Relaxed point defects in SrLaSbS4 (Pnma)

Each is one defect in a periodic cell, named by the atoms that it adds and removes. Nearby atoms may have rearranged, and its site needn't be the most stable one. Unless it was free, the lattice is the bulk crystal's, which may come from another functional.

One S vacancy (La12S47Sb12Sr12, charge +2), loosely relaxed in r2SCAN+rVV10:
83
Lattice="11.6754 0 0 0 12.3022 0 0 0 14.6252" pbc="T T T"
S 2.014 3.074 0.08
S 1.978 7.175 0.1
S 2.016 11.279 0.077
S 5.204 3.051 1.348
S 5.21 11.29 1.344
La 7.201 1.02 1.39
La 7.176 5.089 1.441
S 5.21 7.166 1.426
La 7.172 9.237 1.435
Sb 10.89 3.11 1.559
Sb 10.906 7.177 1.643
Sb 10.888 11.245 1.557
Sr 3.108 1.021 2.134
Sr 3.094 5.1 2.166
Sr 3.098 9.244 2.163
S 8.729 3.065 2.869
S 8.676 7.168 2.901
S 8.724 11.274 2.863
S 0.138 1.024 2.966
S 0.142 5.133 3.031
S 0.143 9.216 3.031
S 6.008 1.023 4.24
S 5.971 9.439 4.349
S 5.974 4.909 4.356
S 2.848 7.173 4.409
S 2.914 3.046 4.469
S 2.908 11.302 4.467
Sr 8.91 1.019 5.116
Sr 8.935 5.126 5.141
Sr 8.936 9.216 5.138
La 1.17 1.027 5.63
Sb 5.165 3.038 5.675
Sb 5.153 11.297 5.677
La 1.315 9.211 5.85
S 11.01 3.09 5.92
La 1.319 5.134 5.853
Sb 4.89 7.176 5.899
S 11.009 11.262 5.922
S 11.015 7.173 5.971
S 7.889 3.068 7.214
S 7.881 11.253 7.224
S 7.809 7.182 7.257
S 3.828 5.294 7.395
S 3.833 9.069 7.388
S 0.911 1.022 8.461
S 0.627 5.132 8.641
S 0.632 9.215 8.639
La 10.374 3.06 8.72
La 10.377 11.285 8.724
La 10.314 7.175 8.755
Sb 6.582 1.027 8.88
Sb 6.614 5.144 8.933
Sb 6.629 9.216 8.922
Sr 2.71 7.176 9.542
Sr 2.572 3.167 9.705
Sr 2.578 11.185 9.704
S 8.738 1.022 10.132
S 8.809 5.086 10.19
S 8.812 9.262 10.195
S 5.608 3.036 10.275
S 5.61 11.316 10.274
S 5.726 7.165 10.378
S 11.585 3.057 11.538
S 11.588 11.293 11.538
S 11.546 7.173 11.59
S 2.97 1.025 11.758
S 2.979 5.164 11.799
S 2.983 9.187 11.797
Sr 8.572 7.173 12.441
Sr 8.618 3.073 12.458
Sr 8.618 11.277 12.459
Sb 0.771 5.144 13.046
Sb 0.772 9.195 13.043
Sb 0.792 1.023 13.058
S 6.509 1.027 13.232
La 4.536 3.069 13.195
La 4.538 7.175 13.241
La 4.538 11.285 13.19
S 6.494 5.115 13.274
S 6.495 9.232 13.268
S 9.701 1.019 14.504
S 9.67 5.103 14.531
S 9.672 9.242 14.53

One S vacancy (La12S47Sb12Sr12, charge -2), loosely relaxed in r2SCAN+rVV10:
83
Lattice="11.6754 0 0 0 12.3022 0 0 0 14.6252" pbc="T T T"
S 2.07 11.342 0.031
S 2.08 2.962 0.081
S 2.136 7.191 0.137
S 5.276 3.032 1.335
S 5.274 7.159 1.297
S 5.264 11.286 1.299
La 7.236 0.995 1.361
La 7.236 5.123 1.392
La 7.207 9.193 1.456
Sb 10.912 11.214 1.544
Sb 10.938 3.058 1.569
Sb 11.013 7.16 1.572
Sr 3.159 0.983 2.184
Sr 3.21 5.132 2.188
Sr 3.212 9.225 2.231
S 8.735 3.045 2.847
S 8.831 7.148 2.814
S 8.754 11.275 2.863
S 0.146 1.09 2.956
S 0.201 5.109 2.98
S 0.171 9.143 2.974
S 6.11 5.301 4.134
S 6.08 9.208 4.214
S 2.673 11.248 4.245
S 2.899 3.108 4.391
S 2.945 7.16 4.399
S 5.895 0.969 4.496
Sr 8.977 1.004 5.123
Sr 8.988 5.129 5.094
Sr 8.981 9.198 5.103
Sb 5.319 7.27 5.494
La 1.347 0.966 5.664
Sb 5.031 3.071 5.793
S 11.06 3.066 5.941
La 1.382 5.128 5.881
S 11.13 7.189 5.9
La 1.487 9.249 5.863
S 11.057 11.238 5.958
Sb 4.638 0.269 6.549
S 7.92 7.163 7.056
S 7.876 2.915 7.214
S 7.997 11.43 7.263
S 3.755 4.987 7.501
S 3.831 9.175 7.624
S 0.97 1.005 8.516
Sb 6.716 0.895 8.578
S 0.584 5.141 8.658
La 10.281 7.182 8.665
S 0.633 9.155 8.655
La 10.405 3.009 8.75
Sb 6.417 9.209 8.833
La 10.449 11.278 8.79
Sb 6.499 5.054 8.927
Sr 2.726 7.134 9.467
Sr 2.661 3.186 9.618
Sr 2.682 11.104 9.602
S 8.781 5.089 10.126
S 8.787 9.214 10.129
S 9.112 1.011 10.272
S 5.615 3.17 10.307
S 5.709 7.163 10.313
S 5.639 11.155 10.268
S 11.636 3.147 11.578
S 11.562 7.148 11.607
S 11.671 11.179 11.588
S 3.033 1.003 11.71
S 2.971 5.156 11.807
S 2.993 9.153 11.784
Sr 8.64 3.053 12.374
Sr 8.581 7.164 12.361
Sr 8.654 11.255 12.363
Sb 0.751 5.126 13.033
Sb 0.901 0.979 13.073
Sb 0.812 9.166 13.052
La 4.588 11.249 13.134
S 6.543 1.01 13.201
La 4.561 3.069 13.152
S 6.504 5.104 13.223
La 4.564 7.165 13.196
S 6.542 9.214 13.249
S 9.649 5.098 14.413
S 9.721 0.956 14.503
S 9.698 9.311 14.517

One S vacancy (La12S47Sb12Sr12, charge +1, atomic moments summing to 0.4 μB), loosely relaxed in r2SCAN+rVV10:
83
Lattice="11.6754 0 0 0 12.3022 0 0 0 14.6252" pbc="T T T"
S 2.02 3.079 0.081
S 2 7.179 0.085
S 2.02 11.274 0.079
S 5.213 11.283 1.349
La 7.196 1.021 1.406
S 5.211 3.061 1.355
S 5.199 7.172 1.386
La 7.167 5.119 1.454
La 7.167 9.222 1.453
Sb 10.892 3.108 1.574
Sb 10.914 7.177 1.63
Sb 10.89 11.245 1.572
Sr 3.105 1.022 2.138
Sr 3.111 5.113 2.181
Sr 3.111 9.233 2.181
S 8.719 3.077 2.879
S 8.71 7.17 2.901
S 8.717 11.267 2.878
S 0.138 1.023 2.988
S 0.149 5.13 3.029
S 0.148 9.217 3.03
S 5.988 1.022 4.259
S 2.892 3.053 4.441
S 5.955 5.06 4.362
S 2.865 7.173 4.429
S 5.954 9.293 4.359
S 2.887 11.296 4.435
Sr 8.915 1.019 5.118
Sr 8.925 5.128 5.155
Sr 8.925 9.214 5.154
La 1.224 1.025 5.684
Sb 5.106 2.996 5.702
Sb 5.094 11.345 5.702
Sb 5.006 7.173 5.791
S 11.014 3.08 5.935
La 1.334 5.126 5.873
La 1.332 9.222 5.87
S 11.013 11.271 5.938
S 11.032 7.174 5.965
S 7.864 3.035 7.221
S 7.827 7.173 7.227
S 7.858 11.293 7.229
S 3.811 5.167 7.42
S 3.811 9.196 7.417
S 0.873 1.021 8.506
La 10.372 3.065 8.734
S 0.615 5.136 8.659
La 10.309 7.174 8.749
S 0.617 9.211 8.657
La 10.372 11.282 8.739
Sb 6.596 1.029 8.847
Sb 6.588 5.13 8.92
Sb 6.596 9.231 8.917
Sr 2.733 7.175 9.487
Sr 2.648 3.175 9.618
Sr 2.651 11.174 9.62
S 8.77 1.024 10.149
S 8.795 5.093 10.187
S 8.797 9.253 10.19
S 5.643 3.057 10.3
S 5.649 11.29 10.301
S 5.708 7.167 10.357
S 11.577 3.059 11.548
S 11.577 11.29 11.547
S 11.536 7.17 11.594
S 2.974 1.025 11.734
S 2.973 5.156 11.775
S 2.976 9.19 11.774
Sr 8.573 7.173 12.444
Sr 8.601 11.278 12.45
Sr 8.602 3.07 12.451
Sb 0.796 1.015 13.033
Sb 0.774 5.132 13.035
Sb 0.776 9.197 13.033
S 6.496 1.024 13.249
La 4.529 3.071 13.19
La 4.535 7.174 13.215
La 4.528 11.281 13.184
S 6.491 5.115 13.276
S 6.491 9.232 13.275
S 9.687 1.018 14.512
S 9.662 5.102 14.537
S 9.664 9.242 14.536

One S vacancy (La12S47Sb12Sr12, charge -1, atomic moments summing to 0.5 μB), loosely relaxed in r2SCAN+rVV10:
83
Lattice="11.6754 0 0 0 12.3022 0 0 0 14.6252" pbc="T T T"
S 2.068 11.324 0.049
S 2.075 3.013 0.074
S 2.107 7.201 0.12
S 5.266 3.06 1.321
S 5.258 7.148 1.321
S 5.258 11.278 1.325
La 7.229 1.005 1.382
La 7.227 5.128 1.425
La 7.207 9.189 1.458
Sb 10.94 3.057 1.566
Sb 11.004 7.144 1.596
Sb 10.915 11.208 1.551
Sr 3.145 1.015 2.136
Sr 3.19 5.132 2.191
Sr 3.217 9.21 2.229
S 8.751 3.059 2.855
S 8.821 7.155 2.853
S 8.752 11.263 2.868
S 0.158 1.055 2.983
S 0.207 5.111 2.997
S 0.198 9.193 2.993
S 6.067 9.141 4.222
S 5.981 1.075 4.293
S 6.044 5.182 4.252
S 2.836 11.288 4.342
S 2.886 3.073 4.385
S 2.936 7.165 4.426
Sr 8.987 1.014 5.109
Sr 8.97 5.125 5.122
Sr 8.958 9.206 5.132
Sb 5.289 7.224 5.543
La 1.327 1.003 5.697
Sb 4.99 2.905 5.792
S 11.062 3.074 5.946
La 1.391 5.128 5.883
S 11.116 7.181 5.917
La 1.429 9.231 5.886
S 11.071 11.259 5.949
Sb 4.76 11.983 6.03
S 7.918 7.166 7.089
S 7.886 2.934 7.221
S 7.988 11.423 7.269
S 3.776 4.954 7.486
S 3.8 9.366 7.543
S 0.938 1.03 8.522
Sb 6.685 0.937 8.616
S 0.603 5.153 8.663
La 10.297 7.185 8.685
S 0.625 9.174 8.668
La 10.401 3.036 8.757
La 10.446 11.292 8.782
Sb 6.518 5.055 8.918
Sb 6.501 9.243 8.872
Sr 2.765 7.173 9.424
Sr 2.667 3.19 9.627
Sr 2.672 11.158 9.621
S 8.791 5.104 10.137
S 8.79 9.233 10.142
S 8.965 1.018 10.202
S 5.647 3.135 10.299
S 5.699 7.178 10.3
S 5.678 11.194 10.291
S 11.626 3.122 11.571
S 11.555 7.159 11.603
S 11.642 11.226 11.585
S 3.026 1.014 11.73
S 2.979 5.176 11.778
S 2.994 9.171 11.772
Sr 8.635 3.064 12.388
Sr 8.594 7.17 12.389
Sr 8.63 11.274 12.384
Sb 0.77 5.131 13.024
Sb 0.81 9.166 13.045
Sb 0.876 0.989 13.07
La 4.565 3.088 13.149
S 6.53 1.025 13.22
S 6.524 5.119 13.243
La 4.565 7.171 13.193
La 4.585 11.258 13.155
S 6.539 9.215 13.26
S 9.715 1.001 14.502
S 9.675 5.106 14.472
S 9.698 9.291 14.525

One Sr vacancy (La12S48Sb12Sr11, charge -2), relaxed in r2SCAN+rVV10:
83
Lattice="11.6754 0 0 0 12.3022 0 0 0 14.6252" pbc="T T T"
S 1.985 7.169 0.057
S 5.194 3.151 1.337
S 5.162 7.179 1.342
S 5.193 11.208 1.339
La 7.15 5.143 1.419
La 7.149 9.218 1.412
La 6.998 1.025 1.495
Sb 10.865 3.021 1.645
Sb 10.906 7.173 1.613
Sb 10.873 11.328 1.65
Sr 3.07 5.054 2.158
Sr 3.072 9.308 2.159
S 8.67 3.095 2.888
S 8.719 7.184 2.898
S 8.674 11.257 2.887
S 11.63 1.028 3.131
S 0.119 5.12 3.054
S 0.12 9.248 3.056
S 6.012 5.146 4.297
S 6.016 9.227 4.299
S 6.057 1.028 4.371
S 2.912 3.097 4.428
S 2.894 7.184 4.403
S 2.913 11.267 4.433
Sr 9.019 1.026 5.105
Sr 8.971 5.127 5.14
Sr 8.977 9.231 5.144
Sb 5.05 3.091 5.703
Sb 5.075 7.191 5.703
Sb 5.06 11.295 5.696
La 1.398 1.032 5.777
La 1.372 5.123 5.871
La 1.372 9.24 5.876
S 11.07 3.088 5.963
S 11.063 7.181 5.981
S 11.072 11.278 5.964
S 7.906 3.079 7.239
S 7.862 7.176 7.234
S 7.906 11.275 7.24
S 3.836 1.038 7.399
S 3.833 5.159 7.437
S 3.828 9.19 7.443
S 0.671 1.027 8.61
S 0.647 5.11 8.656
S 0.646 9.248 8.659
La 10.37 3.064 8.756
La 10.359 7.182 8.786
La 10.37 11.29 8.756
Sb 6.629 1.031 8.898
Sb 6.617 5.119 8.908
Sb 6.613 9.242 8.908
Sr 2.746 3.077 9.468
Sr 2.705 7.182 9.504
Sr 2.746 11.285 9.465
S 8.792 1.027 10.215
S 8.796 5.11 10.204
S 8.791 9.251 10.206
S 5.696 3.059 10.342
S 5.701 7.177 10.325
S 5.693 11.298 10.34
S 11.517 7.178 11.492
S 11.521 3.009 11.595
S 11.522 11.349 11.597
S 2.941 1.027 11.747
S 2.98 5.125 11.703
S 2.977 9.24 11.702
Sr 8.623 7.181 12.445
Sr 8.561 3.076 12.477
Sr 8.561 11.287 12.481
Sb 0.767 1.041 13.036
Sb 0.803 5.102 13.031
Sb 0.798 9.275 13.029
La 4.486 3.083 13.22
S 6.478 5.145 13.241
La 4.502 7.184 13.168
S 6.479 9.218 13.236
La 4.488 11.278 13.223
S 6.446 1.031 13.279
S 9.667 5.148 14.533
S 9.666 9.223 14.529
S 9.569 1.04 14.594
S 1.957 3.253 14.608
S 1.958 11.1 14.61

One La vacancy (La11S48Sb12Sr12, charge -3), loosely relaxed in r2SCAN+rVV10:
83
Lattice="11.6754 0 0 0 12.3022 0 0 0 14.6252" pbc="T T T"
S 2.026 3.017 0.102
S 2.067 7.172 0.143
S 2.025 11.336 0.1
S 5.207 3.088 1.336
S 5.212 7.174 1.342
S 5.204 11.265 1.335
La 7.149 1.022 1.443
La 7.182 5.137 1.422
La 7.176 9.216 1.42
Sb 10.909 3.008 1.601
Sb 10.917 7.18 1.552
Sb 10.908 11.351 1.597
Sr 3.13 5.115 2.226
Sr 3.128 9.233 2.219
Sr 3.103 1.025 2.326
S 8.706 3.078 2.857
S 8.753 7.18 2.865
S 8.707 11.27 2.858
S 0.08 1.028 3.038
S 0.152 5.092 2.981
S 0.151 9.263 2.979
S 5.995 1.023 4.24
S 6.012 5.189 4.243
S 6.016 9.171 4.246
S 2.862 3.07 4.42
S 2.865 7.177 4.443
S 2.86 11.276 4.414
Sr 9.128 1.025 5.123
Sr 8.946 5.141 5.146
Sr 8.951 9.212 5.153
Sb 4.995 3.05 5.674
Sb 5.095 7.173 5.651
Sb 4.995 11.292 5.665
La 1.302 5.003 5.872
S 11.098 7.174 5.918
La 1.299 9.349 5.876
S 10.925 3.169 5.995
S 10.926 11.189 5.997
S 7.899 7.173 7.164
S 7.784 2.904 7.295
S 7.778 11.432 7.298
S 3.83 5.075 7.415
S 3.828 9.282 7.415
S 4.185 1.034 7.507
S 0.694 1.021 8.688
La 10.402 3.016 8.75
S 0.652 5.136 8.694
La 10.349 7.18 8.694
S 0.655 9.215 8.698
La 10.401 11.33 8.749
Sb 6.616 1.027 8.806
Sb 6.565 5.088 8.947
Sb 6.568 9.273 8.938
Sr 2.747 3.042 9.408
Sr 2.741 7.177 9.444
Sr 2.751 11.312 9.407
S 8.805 5.129 10.173
S 8.801 9.224 10.175
S 8.912 1.023 10.272
S 5.676 7.172 10.343
S 5.669 3.195 10.392
S 5.668 11.154 10.392
S 11.527 3.129 11.649
S 11.516 7.173 11.608
S 11.529 11.22 11.65
S 2.964 1.026 11.73
S 2.926 5.128 11.739
S 2.927 9.225 11.739
Sr 8.544 3.077 12.407
Sr 8.538 7.177 12.41
Sr 8.541 11.277 12.407
Sb 0.799 1.023 13.049
Sb 0.746 5.123 13.036
Sb 0.747 9.222 13.034
La 4.49 3.086 13.177
La 4.482 7.177 13.185
La 4.491 11.272 13.177
S 6.446 1.028 13.26
S 6.454 5.138 13.275
S 6.452 9.215 13.271
S 9.609 1.025 14.496
S 9.624 5.186 14.485
S 9.622 9.17 14.488

One Sb vacancy (La12S48Sb11Sr12, charge -3), relaxed in r2SCAN+rVV10:
83
Lattice="11.6754 0 0 0 12.3022 0 0 0 14.6252" pbc="T T T"
S 1.955 3.165 0.201
S 2.06 7.175 0.222
S 1.96 11.188 0.2
S 5.199 3.057 1.362
La 7.183 5.102 1.432
S 5.26 7.172 1.391
La 7.181 9.243 1.43
S 5.203 11.295 1.364
La 7.186 1.024 1.464
Sb 10.965 3.034 1.489
Sb 10.964 11.339 1.486
Sb 11.037 7.182 1.615
Sr 3.017 1.022 2.06
Sr 3.099 5.125 2.141
Sr 3.101 9.225 2.138
S 8.748 7.176 2.848
S 8.735 3.078 2.884
S 8.734 11.27 2.882
S 0.148 1.025 3.025
S 0.145 5.162 3.043
S 0.147 9.187 3.043
S 6.009 1.027 4.329
S 6.002 5.117 4.307
S 6.005 9.237 4.309
S 2.9 3.056 4.418
S 2.916 7.176 4.437
S 2.899 11.291 4.422
Sr 8.974 1.021 5.118
Sr 8.982 5.125 5.094
Sr 8.985 9.221 5.099
Sb 5.07 3.066 5.728
Sb 5.086 7.168 5.743
Sb 5.071 11.271 5.727
La 1.349 1.025 5.874
La 1.352 5.122 5.852
S 11.066 7.174 5.942
La 1.348 9.225 5.856
S 11.056 3.075 5.966
S 11.059 11.279 5.968
S 7.878 3.049 7.224
S 7.902 7.165 7.155
S 7.881 11.291 7.227
S 3.806 1.032 7.417
S 3.803 5.139 7.405
S 3.802 9.227 7.404
S 0.616 1.022 8.649
S 0.647 5.145 8.621
S 0.65 9.202 8.625
La 10.342 7.179 8.739
La 10.362 3.101 8.801
La 10.364 11.243 8.804
Sb 6.611 1.026 8.916
Sb 6.594 5.121 8.912
Sb 6.591 9.231 8.914
Sr 2.71 7.178 9.511
Sr 2.671 3.03 9.601
Sr 2.675 11.325 9.597
S 8.792 1.022 10.201
S 8.758 5.148 10.19
S 8.755 9.202 10.192
S 5.704 3.116 10.318
S 5.674 7.172 10.34
S 5.706 11.23 10.318
S 11.484 3.18 11.529
S 11.472 7.173 11.537
S 11.484 11.168 11.53
S 3.117 1.025 11.707
S 2.953 5.14 11.74
S 2.952 9.215 11.737
Sr 8.604 3.068 12.461
Sr 8.544 7.176 12.464
Sr 8.606 11.282 12.464
Sb 0.669 5.015 12.919
Sb 0.668 9.33 12.916
La 4.411 3.019 13.181
La 4.458 7.18 13.248
La 4.41 11.337 13.184
S 6.511 1.028 13.304
S 6.434 5.112 13.273
S 6.435 9.244 13.27
S 9.646 5.051 14.496
S 9.647 9.288 14.498
S 9.703 1.02 14.601

One Sb vacancy (La12S48Sb11Sr12, charge -2, atomic moments summing to 0.7 μB), relaxed in r2SCAN+rVV10:
83
Lattice="11.6754 0 0 0 12.3022 0 0 0 14.6252" pbc="T T T"
S 1.938 3.219 0.17
S 2.034 7.17 0.2
S 1.937 11.125 0.166
S 5.178 3.056 1.347
S 5.174 11.295 1.349
La 7.173 5.102 1.436
S 5.226 7.175 1.375
La 7.172 9.248 1.43
La 7.172 1.021 1.464
Sb 10.942 3.03 1.484
Sb 10.935 11.342 1.48
Sb 11.033 7.182 1.636
Sr 3.003 1.025 2.058
Sr 3.1 5.122 2.161
Sr 3.099 9.223 2.162
S 8.743 7.176 2.831
S 8.729 3.081 2.874
S 8.728 11.265 2.875
S 0.145 1.025 3.012
S 0.137 5.179 3.047
S 0.137 9.172 3.05
S 6.007 1.024 4.317
S 6 5.122 4.293
S 6.001 9.239 4.29
S 2.891 3.051 4.416
S 2.913 7.174 4.44
S 2.89 11.298 4.415
Sr 8.969 1.022 5.126
Sr 8.976 5.126 5.1
Sr 8.98 9.219 5.105
Sb 5.071 3.059 5.719
Sb 5.085 7.166 5.741
Sb 5.07 11.267 5.718
La 1.349 1.024 5.885
La 1.351 5.124 5.86
S 11.062 7.173 5.948
La 1.348 9.224 5.862
S 11.054 3.074 5.97
S 11.055 11.28 5.968
S 7.867 3.038 7.233
S 7.897 7.162 7.155
S 7.868 11.292 7.231
S 3.824 1.04 7.413
S 3.815 5.142 7.398
S 3.812 9.232 7.402
S 0.652 5.147 8.632
S 0.652 9.202 8.636
S 0.622 1.022 8.671
La 10.338 7.177 8.732
La 10.366 3.102 8.802
La 10.363 11.244 8.801
Sb 6.618 1.03 8.914
Sb 6.595 5.123 8.913
Sb 6.592 9.232 8.911
Sr 2.723 7.177 9.494
Sr 2.687 3.032 9.598
Sr 2.69 11.324 9.594
S 8.805 1.021 10.205
S 8.765 5.149 10.185
S 8.761 9.201 10.187
S 5.717 3.121 10.327
S 5.677 7.17 10.348
S 5.711 11.222 10.325
S 11.497 3.212 11.566
S 11.48 7.174 11.568
S 11.497 11.141 11.569
S 3.116 1.025 11.717
S 2.938 5.151 11.754
S 2.943 9.204 11.751
Sr 8.604 3.071 12.447
Sr 8.547 7.175 12.45
Sr 8.604 11.281 12.451
Sb 0.68 5.04 12.952
Sb 0.686 9.312 12.95
La 4.425 3.018 13.163
La 4.485 7.176 13.223
La 4.427 11.336 13.163
S 6.523 1.029 13.304
S 6.456 5.109 13.278
S 6.457 9.241 13.272
S 9.677 5.055 14.49
S 9.678 9.297 14.487
S 9.714 1.02 14.611

One interstitial S atom (La12S49Sb12Sr12, charge -2), relaxed in r2SCAN+rVV10:
85
Lattice="11.6754 0 0 0 12.3022 0 0 0 14.6252" pbc="T T T"
S 1.675 6.704 0.049
S 2.003 3.091 0.098
S 1.721 11.758 0.085
La 7.216 1.019 1.432
S 5.225 3.066 1.365
La 7.207 5.109 1.444
S 5.24 7.072 1.405
S 5.251 11.355 1.411
La 7.194 9.208 1.455
Sb 10.993 3.059 1.646
Sb 10.944 7.156 1.551
Sb 11.004 11.263 1.579
Sr 3.105 1.064 2.164
Sr 3.087 5.081 2.154
Sr 3.451 9.229 2.602
S 8.745 3.061 2.89
S 8.698 7.172 2.918
S 8.716 11.253 2.903
S 0.332 9.249 2.978
S 0.145 1.047 3.082
S 0.143 5.061 3.078
S 5.999 1.041 4.332
S 5.994 5.086 4.324
S 5.98 9.236 4.347
S 2.895 3.069 4.447
S 2.884 7.095 4.496
S 2.899 11.357 4.51
Sr 8.951 1.002 5.123
Sr 8.948 5.117 5.122
Sr 8.938 9.218 5.137
Sb 5.096 3.076 5.731
Sb 5.058 7.126 5.795
Sb 5.086 11.325 5.794
La 1.317 1.045 5.886
La 1.31 5.092 5.868
S 11.033 7.171 5.949
La 1.31 9.224 5.857
S 11.01 3.065 5.951
S 11.038 11.272 5.951
S 7.82 3.075 7.196
S 7.859 7.132 7.228
S 7.872 11.243 7.208
S 3.792 1.023 7.433
S 3.801 5.137 7.411
S 3.803 9.199 7.386
S 0.609 1.01 8.625
S 0.612 5.118 8.612
S 0.612 9.216 8.624
La 10.299 3.063 8.741
La 10.349 7.166 8.769
La 10.343 11.269 8.767
Sb 6.571 1.035 8.931
Sb 6.604 5.141 8.909
Sb 6.598 9.232 8.922
Sr 2.644 3.064 9.541
Sr 2.695 7.13 9.459
Sr 2.686 11.297 9.465
S 8.75 0.998 10.193
S 8.764 5.134 10.196
S 8.786 9.219 10.194
S 5.669 3.051 10.328
S 5.685 7.173 10.323
S 5.672 11.264 10.319
S 11.418 3.054 11.339
S 3.017 9.206 11.468
S 11.57 7.174 11.568
S 11.567 11.249 11.578
S 2.969 1.023 11.716
S 2.974 5.102 11.715
Sr 8.61 3.059 12.438
Sr 8.643 7.179 12.481
Sr 8.652 11.256 12.487
Sb 0.691 1.017 12.946
Sb 0.699 5.076 12.938
Sb 1.105 9.164 13.131
La 4.5 3.062 13.195
La 4.52 7.188 13.169
La 4.502 11.245 13.181
S 6.511 1.031 13.269
S 6.521 5.091 13.277
S 6.589 9.221 13.259
S 9.704 0.979 14.511
S 9.72 5.201 14.545
S 3.289 9.209 14.516
S 9.738 9.178 14.611

One interstitial S atom (La12S49Sb12Sr12, charge -1, atomic moments summing to 0.7 μB), relaxed in r2SCAN+rVV10:
85
Lattice="11.6754 0 0 0 12.3022 0 0 0 14.6252" pbc="T T T"
S 1.984 3.085 0.049
S 2.968 9.194 0.013
S 1.888 11.758 0.001
La 7.208 1.02 1.427
S 5.215 3.063 1.352
La 7.203 5.103 1.43
S 5.243 7.102 1.411
La 7.195 9.211 1.437
S 5.245 11.325 1.409
Sb 10.955 3.066 1.613
Sb 10.928 7.185 1.587
Sb 10.964 11.257 1.606
Sr 3.12 1.057 2.183
Sr 3.109 5.081 2.169
Sr 3.516 9.224 2.676
S 8.741 3.064 2.89
S 8.744 7.172 2.898
S 8.752 11.255 2.89
S 0.154 5.094 3.048
S 0.277 9.236 3.006
S 0.156 1.026 3.056
S 6.007 1.032 4.315
S 6.006 5.095 4.312
S 2.897 3.07 4.443
S 6.032 9.231 4.361
S 2.893 7.091 4.514
S 2.899 11.35 4.525
Sr 8.955 1.01 5.133
Sr 8.953 5.112 5.134
Sr 8.964 9.219 5.154
Sb 5.102 3.067 5.72
Sb 5.083 7.109 5.806
Sb 5.102 11.323 5.799
La 1.322 1.045 5.886
La 1.314 5.093 5.869
S 11.042 7.166 5.949
La 1.315 9.22 5.88
S 11.013 3.065 5.957
S 11.047 11.278 5.957
S 7.828 3.054 7.218
S 7.861 7.122 7.217
S 7.87 11.271 7.212
S 3.818 1.026 7.424
S 3.821 5.129 7.405
S 3.819 9.208 7.395
S 0.618 1.019 8.642
S 0.621 5.114 8.624
S 0.614 9.217 8.638
La 10.318 3.067 8.752
La 10.342 7.167 8.751
La 10.342 11.268 8.762
Sb 6.6 1.034 8.935
Sb 6.61 5.139 8.929
Sb 6.593 9.236 8.945
Sr 2.714 7.14 9.441
Sr 2.716 11.292 9.446
Sr 2.696 3.064 9.497
S 8.779 1.007 10.207
S 8.78 5.129 10.205
S 8.789 9.217 10.208
S 5.694 3.058 10.347
S 5.689 7.18 10.343
S 5.686 11.248 10.347
S 11.456 3.082 11.425
S 2.958 9.21 11.498
S 11.536 7.154 11.55
S 11.54 11.262 11.575
S 2.982 1.024 11.68
S 2.988 5.098 11.672
Sr 8.583 3.062 12.449
Sr 8.588 7.167 12.473
Sr 8.59 11.267 12.476
Sb 0.773 5.069 12.928
Sb 0.768 1.036 12.952
Sb 0.891 9.187 12.958
La 4.498 3.06 13.18
La 4.47 7.214 13.202
La 4.45 11.21 13.213
S 6.468 1.005 13.278
S 6.481 5.111 13.278
S 6.525 9.22 13.27
S 9.691 1.006 14.519
S 9.708 5.152 14.536
S 1.879 6.709 14.581
S 9.687 9.192 14.582

One interstitial Sr atom (La12S48Sb12Sr13, charge +2), loosely relaxed in r2SCAN+rVV10:
85
Lattice="11.6754 0 0 0 12.3022 0 0 0 14.6252" pbc="T T T"
S 2.01 3.158 0.045
S 9.698 5.113 0.056
S 2.038 11.256 0.232
S 5.1 7.157 1.339
La 7.118 1.03 1.447
S 5.146 3.072 1.363
S 5.195 11.277 1.397
La 7.092 5.121 1.499
La 7.082 9.188 1.482
Sb 10.777 3.144 1.583
Sb 10.733 7.064 1.593
Sr 3.092 1 2.229
Sr 3.091 5.1 2.25
Sr 3.094 9.259 2.252
Sb 10.92 11.293 2.372
S 8.655 3.076 2.916
S 0.093 5.067 3.03
S 8.647 7.145 2.956
S 8.575 11.268 3.113
S 0.107 1.071 3.265
S 0.104 9.209 3.271
S 5.925 1.042 4.274
S 5.911 5.132 4.266
S 5.924 9.221 4.285
S 2.827 3.072 4.433
S 2.817 7.188 4.44
S 2.838 11.281 4.481
Sr 8.87 1.052 5.224
Sr 8.885 5.119 5.173
Sr 8.876 9.197 5.247
Sb 5.023 3.081 5.698
Sb 5.018 7.179 5.708
Sb 5.053 11.296 5.708
La 1.324 1.044 5.941
La 1.277 5.128 5.862
S 10.982 3.093 5.957
S 11 7.17 5.966
La 1.315 9.229 5.969
S 11.011 11.291 5.998
S 7.765 3.051 7.216
S 7.786 7.159 7.226
S 7.78 11.266 7.245
S 3.839 1.044 7.424
S 3.811 5.139 7.375
S 3.839 9.237 7.442
S 0.617 5.139 8.636
S 0.617 1.11 8.652
La 10.311 3.115 8.685
La 10.317 7.19 8.707
S 0.607 9.22 8.726
La 10.326 11.314 8.734
Sb 6.547 1.143 8.855
Sb 6.58 5.187 8.911
Sb 6.554 9.28 8.88
Sr 2.756 3.122 9.402
Sr 2.747 7.146 9.404
Sr 2.672 11.303 9.48
S 8.753 1.094 10.122
S 8.792 5.141 10.171
S 8.78 9.237 10.164
S 5.69 3.118 10.356
S 5.701 7.161 10.359
S 5.625 11.276 10.354
S 11.572 11.528 11.344
S 11.523 3.163 11.517
S 11.527 6.987 11.521
S 3.005 1.102 11.654
S 2.958 5.121 11.714
S 2.997 9.143 11.653
Sr 8.083 11.342 12.079
Sr 8.457 7.191 12.345
Sr 8.46 3.063 12.368
Sb 0.812 1.23 12.738
Sb 0.917 8.716 12.869
Sb 0.857 4.987 13.072
La 4.506 3.118 13.189
La 4.556 7.154 13.151
S 6.332 1.023 13.288
S 6.52 5.123 13.318
S 6.386 9.262 13.299
La 4.372 11.272 13.26
Sr 10.999 11.126 14.029
S 9.482 1.189 14.46
S 1.987 7.238 14.594
S 9.473 8.852 14.556
